Relaxed surfaces of Hg2PdAu2F18 (P-3)

Miller indices refer to the conventional cell with roughly a = 5.0 Å, c = 14.3 Å. A slab's termination, or an adsorbate's site, needn't be the most stable one. Unless it was free, the lattice is the bulk crystal's, which may come from another functional.

A (0001) slab (2 Au, 18 F, 2 Hg and 1 Pd atoms), relaxed in r2SCAN+rVV10:
23
Lattice="5.0483 0 0 -2.5242 4.372 0 0 0 26.2376" pbc="T T F"
F 0.867 1.637 7.142
F -1.54 2.803 7.142
F 0.673 4.304 7.142
Au 0 2.915 8.207
F -0.652 1.487 9.375
F 1.562 3.063 9.375
F -0.91 4.193 9.375
Hg 2.524 1.457 10.693
F 0.641 1.416 11.999
F -1.618 3.109 11.999
F 0.978 4.219 11.999
Pd 0 0 13.119
F 1.547 0.153 14.238
F 4.142 1.263 14.238
F 1.883 2.956 14.238
Hg 0 2.915 15.545
F 3.434 0.179 16.862
F 0.962 1.309 16.862
F 3.176 2.885 16.862
Au 2.524 1.457 18.03
F 1.851 0.068 19.096
F 4.064 1.569 19.096
F 1.657 2.735 19.096

A (0001) slab (4 Au, 36 F, 4 Hg and 2 Pd atoms), relaxed in r2SCAN+rVV10 with the first 24 atoms held:
46
Lattice="5.0483 0 0 -2.5242 4.372 0 0 0 40.5745" pbc="T T F"
Pd 0 0 13.119
F 1.545 0.16 14.239
F 4.137 1.258 14.239
F 1.89 2.954 14.239
Hg 0 2.915 15.536
F 3.419 0.165 16.872
F 0.958 1.328 16.872
F 3.195 2.878 16.872
Au 2.524 1.457 18.038
F 1.815 0.079 19.098
F 4.072 1.532 19.098
F 1.685 2.76 19.098
F 0.839 1.612 21.477
F -1.548 2.84 21.477
F 0.709 4.293 21.477
Au 0 2.915 22.536
F -0.671 1.494 23.702
F 1.566 3.044 23.702
F -0.895 4.206 23.702
Hg 2.524 1.457 25.038
F 0.634 1.418 26.336
F -1.613 3.114 26.336
F 0.979 4.212 26.336
Pd 0 0 27.456
F 0.867 1.637 7.142
F -1.54 2.803 7.142
F 0.673 4.304 7.142
Au 0 2.915 8.207
F -0.652 1.487 9.375
F 1.562 3.063 9.375
F -0.91 4.193 9.375
Hg 2.524 1.457 10.693
F 0.641 1.416 11.999
F -1.618 3.109 11.999
F 0.978 4.219 11.999
F 1.547 0.153 28.575
F 4.142 1.263 28.575
F 1.883 2.956 28.575
Hg 0 2.915 29.882
F 3.434 0.179 31.199
F 0.962 1.309 31.199
F 3.176 2.885 31.199
Au 2.524 1.457 32.367
F 1.851 0.068 33.433
F 4.064 1.569 33.433
F 1.657 2.735 33.433
